Relaxed structures: Pbam PbZrO3(001) on Fm-3m MgSe(100)

2 cells of PbZrO3(001) on 9 of MgSe(100), with [010] along [011]; the film is strained by −1.7% and −2.0% in the plane and +1.7% along its normal. The learned potential PET-MAD placed the film on the substrate, for up to three pairs of terminations. DFT then relaxed up to 6 Å on each side of the interface, with the rest of the substrate held and the rest of the film rigid, and the same atoms of each slab alone.

The interface (63 Mg, 144 O, 48 Pb, 63 Se and 48 Zr atoms), relaxed in r2SCAN+rVV10:
366
Lattice="11.5633 0 0 0 11.5633 0 0 0 56" pbc="T T F"
Se 1.933 1.92 6.58
Se 5.788 1.92 6.58
Se 9.642 1.92 6.58
Se 1.933 5.774 6.58
Se 5.788 5.774 6.58
Se 9.642 5.774 6.58
Se 1.933 9.629 6.58
Se 5.788 9.629 6.58
Se 9.642 9.629 6.58
Mg 0.005 3.851 6.793
Mg 3.86 3.851 6.793
Mg 7.714 3.851 6.793
Mg 0.005 7.705 6.793
Mg 3.86 7.705 6.793
Mg 7.714 7.705 6.793
Mg 0.005 11.559 6.793
Mg 3.86 11.559 6.793
Mg 7.714 11.559 6.793
Mg 1.928 1.928 9.317
Mg 5.783 1.928 9.317
Mg 9.637 1.928 9.317
Mg 1.928 5.783 9.317
Mg 5.783 5.783 9.317
Mg 9.637 5.783 9.317
Mg 1.928 9.637 9.317
Mg 5.783 9.637 9.317
Mg 9.637 9.637 9.317
Se 3.853 3.852 9.423
Se 7.707 3.852 9.423
Se 11.562 3.852 9.423
Se 3.853 7.706 9.423
Se 7.707 7.706 9.423
Se 11.562 7.706 9.423
Se 3.853 11.561 9.423
Se 7.707 11.561 9.423
Se 11.562 11.561 9.423
Mg 0 0 12.111
Mg 3.854 0 12.111
Mg 7.709 0 12.111
Se 1.927 1.927 12.111
Se 5.782 1.927 12.111
Se 9.636 1.927 12.111
Mg 0 3.854 12.111
Mg 3.854 3.854 12.111
Mg 7.709 3.854 12.111
Se 1.927 5.782 12.111
Se 5.782 5.782 12.111
Se 9.636 5.782 12.111
Mg 0 7.709 12.111
Mg 3.854 7.709 12.111
Mg 7.709 7.709 12.111
Se 1.927 9.636 12.111
Se 5.782 9.636 12.111
Se 9.636 9.636 12.111
Se 0 0 14.836
Se 3.854 0 14.836
Se 7.709 0 14.836
Mg 1.927 1.927 14.836
Mg 5.782 1.927 14.836
Mg 9.636 1.927 14.836
Se 0 3.854 14.836
Se 3.854 3.854 14.836
Se 7.709 3.854 14.836
Mg 1.927 5.782 14.836
Mg 5.782 5.782 14.836
Mg 9.636 5.782 14.836
Se 0 7.709 14.836
Se 3.854 7.709 14.836
Se 7.709 7.709 14.836
Mg 1.927 9.636 14.836
Mg 5.782 9.636 14.836
Mg 9.636 9.636 14.836
Mg 0 0 17.562
Mg 3.854 0 17.562
Mg 7.709 0 17.562
Se 1.927 1.927 17.562
Se 5.782 1.927 17.562
Se 9.636 1.927 17.562
Mg 0 3.854 17.562
Mg 3.854 3.854 17.562
Mg 7.709 3.854 17.562
Se 1.927 5.782 17.562
Se 5.782 5.782 17.562
Se 9.636 5.782 17.562
Mg 0 7.709 17.562
Mg 3.854 7.709 17.562
Mg 7.709 7.709 17.562
Se 1.927 9.636 17.562
Se 5.782 9.636 17.562
Se 9.636 9.636 17.562
Se 7.705 3.865 20.242
Se 3.856 0.006 20.26
Se 11.548 0.02 20.286
Mg 1.923 1.92 20.306
Se 0.004 3.857 20.257
Se 3.838 3.858 20.273
Mg 1.919 5.8 20.318
Se 3.87 7.693 20.274
Se 7.712 7.711 20.257
Se 11.545 7.699 20.3
Mg 5.777 9.636 20.282
Mg 9.645 9.642 20.337
Se 7.707 11.559 20.259
Mg 5.833 1.984 20.387
Mg 9.569 1.987 20.371
Mg 5.831 5.727 20.373
Mg 9.587 5.732 20.351
Mg 1.917 9.63 20.38
Mg 11.525 3.832 22.837
Mg 7.729 7.686 22.84
Mg 3.872 0.027 22.85
Mg 7.717 0.037 22.855
Mg 11.511 0.062 22.898
Mg 3.886 3.856 22.869
Mg 3.88 7.695 22.88
Mg 11.534 7.719 22.947
Se 5.817 9.618 23.026
Se 1.912 1.942 23.089
Se 5.761 1.909 23.131
Se 9.603 1.965 23.148
Se 1.914 5.771 23.079
Se 9.647 5.795 23.148
Se 1.942 9.639 23.126
Se 9.623 9.657 23.101
Se 5.781 5.788 23.172
Mg 7.77 4.029 24.07
O 7.604 3.84 26.031
Pb 2.169 6.937 26.147
Pb 5.129 10.01 26.081
Pb 1.989 1.12 26.303
Pb 7.814 1.432 26.321
Pb 11.11 4.574 26.256
Pb 7.654 7.499 26.29
O 11.288 0.982 26.358
Pb 5.143 3.855 26.445
O 1.814 4.749 26.436
O 11.47 6.901 26.359
O 5.369 7.809 26.415
O 7.351 9.884 26.434
Pb 11.008 10.194 26.388
O 5.549 1.568 26.451
O 1.746 10.433 26.452
O 9.775 5.357 28.017
O 8.998 2.451 28.114
O 3.385 2.59 28.1
O 3.931 5.463 28.141
O 6.842 6.056 28.06
O 9.032 8.248 28.063
Zr 7.985 4.332 28.241
O 3.223 8.257 28.226
O 9.756 11.128 28.21
O 3.963 11.153 28.178
Zr 10.845 1.441 28.316
O 0.42 3.148 28.327
Zr 10.844 7.228 28.317
Zr 5.025 1.29 28.408
Zr 2.225 4.263 28.391
Zr 5.011 7.188 28.354
Zr 2.207 10.018 28.399
Zr 7.941 10.111 28.381
O 6.177 3.244 28.492
O 0.366 8.957 28.456
O 6.859 0.274 28.603
O 0.997 0.255 28.758
O 0.898 5.939 28.868
O 6.341 8.813 28.896
O 8.221 4.263 30.316
O 10.491 1.34 30.428
Pb 8.019 1.654 30.427
Pb 10.911 4.605 30.382
O 10.454 7.106 30.42
Pb 7.916 7.444 30.413
Pb 10.841 10.305 30.41
O 4.766 1.559 30.457
Pb 5.096 4.143 30.494
O 2.542 4.369 30.465
Pb 2.184 7.065 30.508
O 4.745 7.21 30.451
Pb 5.102 9.946 30.548
O 8.373 9.942 30.466
O 2.506 10.186 30.473
Pb 2.123 1.249 30.552
O 6.512 2.882 32.105
O 0.736 5.774 32.129
O 6.512 8.663 32.105
O 0.736 11.556 32.129
O 0.728 2.887 32.357
O 6.513 5.766 32.353
O 0.728 8.668 32.357
O 6.513 11.547 32.353
Zr 5.076 1.408 32.528
Zr 10.852 1.463 32.528
Zr 2.182 4.297 32.527
Zr 7.958 4.352 32.528
Zr 5.076 7.19 32.528
Zr 10.852 7.245 32.528
Zr 2.182 10.079 32.527
Zr 7.958 10.133 32.528
O 3.473 0.188 32.806
O 9.239 2.667 32.785
O 3.784 3.084 32.79
O 9.562 5.567 32.799
O 3.473 5.969 32.806
O 9.239 8.448 32.785
O 3.784 8.866 32.79
O 9.562 11.349 32.799
Pb 2.2 1.223 34.615
O 11.199 1.157 34.616
Pb 8.008 1.631 34.616
O 5.435 1.728 34.614
O 7.6 4.029 34.614
Pb 5.03 4.126 34.614
Pb 10.84 4.538 34.618
O 1.822 4.604 34.615
O 11.199 6.939 34.616
Pb 2.2 7.005 34.615
Pb 8.008 7.412 34.616
O 5.435 7.51 34.614
O 7.6 9.811 34.614
Pb 5.03 9.908 34.614
Pb 10.84 10.32 34.618
O 1.822 10.386 34.615
O 3.468 0.193 36.428
O 9.241 2.67 36.44
O 3.787 3.086 36.438
O 9.56 5.569 36.432
O 3.468 5.975 36.428
O 9.241 8.452 36.44
O 3.787 8.868 36.438
O 9.56 11.351 36.432
Zr 5.076 1.409 36.702
Zr 10.85 1.463 36.705
Zr 2.182 4.296 36.702
Zr 7.958 4.351 36.702
Zr 5.076 7.19 36.702
Zr 10.85 7.244 36.705
Zr 2.182 10.078 36.702
Zr 7.958 10.132 36.702
O 0.732 2.882 36.876
O 6.509 5.762 36.871
O 0.732 8.664 36.876
O 6.509 11.544 36.871
O 6.514 2.879 37.126
O 0.734 5.771 37.1
O 6.514 8.66 37.126
O 0.734 11.553 37.1
Pb 2.147 1.19 38.776
O 10.496 1.307 38.78
O 4.689 1.538 38.779
Pb 7.949 1.684 38.783
Pb 5.093 4.085 38.779
O 8.339 4.209 38.779
O 2.535 4.46 38.779
Pb 10.891 4.565 38.782
Pb 2.147 6.972 38.776
O 10.496 7.089 38.78
O 4.689 7.32 38.779
Pb 7.949 7.466 38.783
Pb 5.093 9.866 38.779
O 8.339 9.991 38.779
O 2.535 10.242 38.779
Pb 10.891 10.346 38.782
O 6.512 2.882 40.433
O 6.512 8.663 40.433
O 0.736 5.774 40.457
O 0.736 11.556 40.457
O 0.728 2.887 40.686
O 6.513 5.766 40.682
O 0.728 8.668 40.686
O 6.513 11.547 40.682
Zr 5.076 1.408 40.856
Zr 10.852 1.463 40.856
Zr 2.182 4.297 40.855
Zr 7.958 4.352 40.857
Zr 5.076 7.19 40.856
Zr 10.852 7.245 40.856
Zr 2.182 10.079 40.855
Zr 7.958 10.133 40.857
O 3.473 0.188 41.134
O 9.239 2.667 41.113
O 3.784 3.084 41.119
O 9.562 5.567 41.127
O 3.473 5.969 41.134
O 9.239 8.448 41.113
O 3.784 8.866 41.119
O 9.562 11.349 41.127
Pb 2.2 1.223 42.944
O 11.199 1.157 42.944
Pb 8.008 1.631 42.944
O 5.435 1.728 42.942
O 7.6 4.029 42.943
Pb 5.03 4.126 42.942
Pb 10.84 4.538 42.946
O 1.822 4.604 42.944
O 11.199 6.939 42.944
Pb 2.2 7.005 42.944
Pb 8.008 7.412 42.944
O 5.435 7.51 42.942
O 7.6 9.811 42.943
Pb 5.03 9.908 42.942
Pb 10.84 10.32 42.946
O 1.822 10.386 42.944
O 3.468 0.193 44.756
O 9.241 2.67 44.768
O 3.787 3.086 44.767
O 9.56 5.569 44.761
O 3.468 5.975 44.756
O 9.241 8.452 44.768
O 3.787 8.868 44.767
O 9.56 11.351 44.761
Zr 5.068 1.418 45.019
Zr 10.845 1.457 45.027
Zr 2.187 4.306 45.028
Zr 7.963 4.345 45.019
Zr 5.068 7.2 45.019
Zr 10.845 7.239 45.027
Zr 2.187 10.087 45.028
Zr 7.963 10.126 45.019
O 0.733 2.881 45.145
O 6.511 5.766 45.14
O 0.733 8.663 45.145
O 6.511 11.547 45.14
O 6.515 2.878 45.537
O 0.734 5.771 45.52
O 6.515 8.66 45.537
O 0.734 11.553 45.52
O 4.747 1.383 47.112
O 10.54 1.462 47.117
O 2.492 4.292 47.116
O 8.283 4.359 47.113
O 4.747 7.165 47.112
O 10.54 7.243 47.117
O 2.492 10.074 47.116
O 8.283 10.14 47.113
Pb 2.052 1.262 47.237
Pb 7.835 1.619 47.229
Pb 5.204 4.16 47.239
Pb 10.981 4.508 47.232
Pb 2.052 7.043 47.237
Pb 7.835 7.401 47.229
Pb 5.204 9.941 47.239
Pb 10.981 10.29 47.232
O 6.517 2.876 48.752
O 0.735 5.769 48.754
O 6.517 8.658 48.752
O 0.735 11.551 48.754
Zr 4.97 1.361 49.076
Zr 10.752 1.504 49.084
Zr 2.279 4.255 49.082
Zr 8.063 4.398 49.078
Zr 4.97 7.143 49.076
Zr 10.752 7.286 49.084
Zr 2.279 10.036 49.082
Zr 8.063 10.179 49.078
O 0.736 2.877 49.165
O 6.512 5.763 49.153
O 0.736 8.659 49.165
O 6.512 11.544 49.153
O 3.469 0.097 49.43
O 9.25 2.767 49.417
O 3.782 2.988 49.415
O 9.565 5.659 49.428
O 3.469 5.879 49.43
O 9.25 8.549 49.417
O 3.782 8.77 49.415
O 9.565 11.44 49.428

The strained slab of Pbam PbZrO3(001) alone (144 O, 48 Pb and 48 Zr atoms), relaxed in r2SCAN+rVV10:
240
Lattice="11.5633 0 0 0 11.5633 0 0 0 38.4" pbc="T T F"
Pb 5.144 10.033 7.499
Pb 2.104 6.998 7.63
Pb 7.875 1.65 7.716
O 11.232 1.03 7.816
Pb 1.94 1.133 7.784
O 7.562 3.899 7.795
Pb 11.066 4.564 7.775
Pb 7.665 7.484 7.785
Pb 10.974 10.269 7.796
O 1.71 10.434 7.84
O 5.598 1.667 7.865
Pb 5.256 3.954 7.88
O 1.781 4.792 7.876
O 11.427 6.892 7.867
O 5.379 7.832 7.901
O 7.348 9.866 7.891
O 4.048 11.081 9.446
O 3.302 2.522 9.525
O 9.001 2.451 9.647
O 9.755 5.387 9.577
O 3.933 5.455 9.621
O 6.802 6.084 9.639
O 3.14 8.217 9.606
O 9.018 8.265 9.55
O 0.373 3.203 9.74
O 9.777 11.125 9.657
Zr 5.031 1.326 9.823
Zr 10.832 1.463 9.789
Zr 2.231 4.274 9.824
Zr 7.966 4.369 9.77
Zr 4.99 7.21 9.83
Zr 10.835 7.264 9.797
Zr 2.208 10.039 9.81
Zr 7.928 10.146 9.829
O 0.356 9.013 9.868
O 6.84 0.288 10.057
O 1.12 0.357 10.067
O 6.118 3.226 10.065
O 0.908 5.958 10.331
O 6.332 8.837 10.374
Pb 10.91 4.611 11.833
O 10.531 1.308 11.881
O 4.715 1.475 11.894
Pb 7.999 1.666 11.891
O 8.23 4.225 11.855
O 2.504 4.317 11.909
O 10.474 7.147 11.894
O 4.706 7.246 11.912
Pb 7.906 7.466 11.86
O 8.373 9.967 11.924
O 2.495 10.201 11.886
Pb 10.809 10.298 11.892
Pb 2.137 1.285 12.005
Pb 5.078 4.176 11.979
Pb 2.148 7.083 11.975
Pb 5.107 9.978 12.019
O 6.502 2.882 13.565
O 0.726 5.774 13.589
O 6.502 8.664 13.565
O 0.726 11.556 13.589
O 0.718 2.887 13.818
O 6.503 5.766 13.813
O 0.718 8.669 13.818
O 6.503 11.548 13.813
Zr 5.066 1.409 13.988
Zr 10.842 1.463 13.988
Zr 2.172 4.297 13.987
Zr 7.948 4.352 13.989
Zr 5.066 7.19 13.988
Zr 10.842 7.245 13.988
Zr 2.172 10.079 13.987
Zr 7.948 10.134 13.989
O 9.229 2.667 14.245
O 9.229 8.449 14.245
O 3.463 0.188 14.266
O 3.774 3.084 14.251
O 9.552 5.568 14.259
O 3.463 5.97 14.266
O 3.774 8.866 14.251
O 9.552 11.35 14.259
Pb 2.19 1.223 16.076
O 11.189 1.157 16.076
Pb 7.998 1.631 16.076
O 5.425 1.728 16.074
O 7.59 4.029 16.075
Pb 5.02 4.126 16.074
Pb 10.83 4.539 16.078
O 1.812 4.604 16.076
O 11.189 6.939 16.076
Pb 2.19 7.005 16.076
Pb 7.998 7.413 16.076
O 5.425 7.51 16.074
O 7.59 9.811 16.075
Pb 5.02 9.908 16.074
Pb 10.83 10.32 16.078
O 1.812 10.386 16.076
O 3.458 0.194 17.888
O 9.231 2.67 17.9
O 3.776 3.086 17.899
O 9.55 5.57 17.893
O 3.458 5.975 17.888
O 9.231 8.452 17.9
O 3.776 8.868 17.899
O 9.55 11.351 17.893
Zr 5.066 1.409 18.163
Zr 10.84 1.463 18.165
Zr 2.172 4.297 18.163
Zr 7.948 4.351 18.163
Zr 5.066 7.191 18.163
Zr 10.84 7.245 18.165
Zr 2.172 10.079 18.163
Zr 7.948 10.133 18.163
O 0.722 2.883 18.337
O 6.499 5.763 18.331
O 0.722 8.664 18.337
O 6.499 11.544 18.331
O 6.504 2.879 18.586
O 0.724 5.771 18.561
O 6.504 8.661 18.586
O 0.724 11.553 18.561
Pb 2.137 1.19 20.236
O 10.486 1.308 20.24
O 4.679 1.539 20.239
Pb 7.939 1.685 20.244
Pb 5.083 4.085 20.239
O 8.329 4.21 20.239
O 2.525 4.461 20.239
Pb 10.881 4.565 20.242
Pb 2.137 6.972 20.236
O 10.486 7.089 20.24
O 4.679 7.32 20.239
Pb 7.939 7.466 20.244
Pb 5.083 9.867 20.239
O 8.329 9.992 20.239
O 2.525 10.242 20.239
Pb 10.881 10.347 20.242
O 6.502 2.882 21.894
O 0.726 5.774 21.918
O 6.502 8.664 21.894
O 0.726 11.556 21.918
O 0.718 2.887 22.146
O 6.503 5.766 22.142
O 0.718 8.669 22.146
O 6.503 11.548 22.142
Zr 5.066 1.409 22.316
Zr 10.842 1.463 22.316
Zr 2.172 4.297 22.315
Zr 7.948 4.352 22.317
Zr 5.066 7.19 22.316
Zr 10.842 7.245 22.316
Zr 2.172 10.079 22.315
Zr 7.948 10.134 22.317
O 3.463 0.188 22.594
O 9.229 2.667 22.574
O 3.774 3.084 22.579
O 9.552 5.568 22.588
O 3.463 5.97 22.594
O 9.229 8.449 22.574
O 3.774 8.866 22.579
O 9.552 11.35 22.588
Pb 2.19 1.223 24.404
O 11.189 1.157 24.404
Pb 7.998 1.631 24.405
O 5.425 1.728 24.403
O 7.59 4.029 24.403
Pb 5.02 4.126 24.402
Pb 10.83 4.539 24.406
O 1.812 4.604 24.404
O 11.189 6.939 24.404
Pb 2.19 7.005 24.404
Pb 7.998 7.413 24.405
O 5.425 7.51 24.403
O 7.59 9.811 24.403
Pb 5.02 9.908 24.402
Pb 10.83 10.32 24.406
O 1.812 10.386 24.404
O 3.458 0.194 26.217
O 9.231 2.67 26.228
O 3.776 3.086 26.227
O 9.55 5.57 26.221
O 3.458 5.975 26.217
O 9.231 8.452 26.228
O 3.776 8.868 26.227
O 9.55 11.351 26.221
Zr 5.058 1.418 26.479
Zr 10.835 1.457 26.488
Zr 2.177 4.306 26.488
Zr 7.953 4.345 26.479
Zr 5.058 7.2 26.479
Zr 10.835 7.239 26.488
Zr 2.177 10.088 26.488
Zr 7.953 10.127 26.479
O 0.723 2.882 26.605
O 6.501 5.766 26.6
O 0.723 8.664 26.605
O 6.501 11.548 26.6
O 6.505 2.878 26.998
O 0.724 5.772 26.98
O 6.505 8.66 26.998
O 0.724 11.553 26.98
O 4.737 1.383 28.573
O 10.53 1.462 28.577
O 2.482 4.293 28.576
O 8.273 4.359 28.573
O 4.737 7.165 28.573
O 10.53 7.244 28.577
O 2.482 10.074 28.576
O 8.273 10.141 28.573
Pb 2.042 1.262 28.698
Pb 7.825 1.62 28.689
Pb 5.194 4.16 28.699
Pb 10.971 4.509 28.692
Pb 2.042 7.044 28.698
Pb 7.825 7.401 28.689
Pb 5.194 9.942 28.699
Pb 10.971 10.29 28.692
O 6.507 2.876 30.212
O 0.725 5.769 30.214
O 6.507 8.658 30.212
O 0.725 11.551 30.214
Zr 4.96 1.362 30.536
Zr 10.742 1.505 30.544
Zr 2.269 4.255 30.543
Zr 8.053 4.398 30.538
Zr 4.96 7.143 30.536
Zr 10.742 7.286 30.544
Zr 2.269 10.037 30.543
Zr 8.053 10.18 30.538
O 0.726 2.878 30.626
O 6.502 5.763 30.613
O 0.726 8.659 30.626
O 6.502 11.545 30.613
O 3.458 0.098 30.89
O 9.24 2.768 30.877
O 3.772 2.988 30.876
O 9.555 5.659 30.889
O 3.458 5.879 30.89
O 9.24 8.549 30.877
O 3.772 8.77 30.876
O 9.555 11.441 30.889
